Relaxed structures from a DFT study of the aqueous cleavage of the Si-H bond of SiH2(GeH3)-H (a cluster model of SiGe) by F⁻; 3 further explicit waters

They can include metastable forms and fragments. Learned potentials proposed many of the starting structures.

The reactants' complex (1 F, 1 Ge, 12 H, 3 O and 1 Si atoms, charge -1, singlet), relaxed in B3LYP-D4 in a continuum of water:
18
pbc="F F F"
Ge 0.178 -0.1 -1.884
Si 1.926 1.129 -0.816
H 3.2 0.365 -0.885
F -1.039 -0.411 1.872
O -2.545 -1.924 0.399
O -1.556 1.98 1.018
O 1.304 -1.512 1.818
H 0.037 -1.514 -1.289
H -1.177 0.623 -1.749
H 0.488 -0.245 -3.389
H 1.614 1.405 0.607
H 2.122 2.426 -1.516
H -1.962 -1.342 0.964
H -2.086 -1.965 -0.453
H -1.517 1.909 0.053
H -1.343 1.06 1.342
H 0.415 -1.057 1.844
H 1.941 -0.825 2.062

The products' complex (1 F, 1 Ge, 12 H, 3 O and 1 Si atoms, charge -1, singlet), relaxed in B3LYP-D4 in a continuum of water:
18
pbc="F F F"
Ge 0.989 -0.875 -2.532
Si 1.31 -0.419 -0.033
H -2.13 -0.713 -0.88
F 1.566 -0.147 1.691
O -1.648 1.772 1.448
O -0.448 0.277 3.512
O 0.546 1.104 -0.092
H 1.616 -2.268 -2.901
H 1.672 0.059 -3.597
H -0.455 -1.017 -3.136
H 2.782 -0.542 -0.227
H 0.52 -1.645 0.272
H -0.875 1.537 0.88
H -2.395 1.298 1.051
H 0.32 0.058 2.945
H -1.002 0.818 2.909
H -2.651 -0.675 -0.326
H 0.284 1.378 -0.982

An intermediate (1 F, 1 Ge, 12 H, 3 O and 1 Si atoms, charge -1, singlet), relaxed in B3LYP-D4 in a continuum of water:
18
pbc="F F F"
Ge 1.347 -2.93 1.986
Si 0.625 -0.642 1.242
H 1.999 -0.088 1.363
F 0.078 1.088 0.686
O -1.807 2.083 -2.752
O -2.534 1.468 -0.074
O 0.749 2.004 -1.739
H 2.431 -3.643 1.104
H 1.986 -3.027 3.415
H 0.227 -4.026 2.062
H -0.337 -0.498 2.366
H 0.149 -1.139 -0.077
H -1.945 1.328 -3.344
H -0.855 2.03 -2.489
H -1.624 1.319 0.261
H -2.395 1.673 -1.024
H 1.342 1.355 -2.149
H 0.564 1.646 -0.838
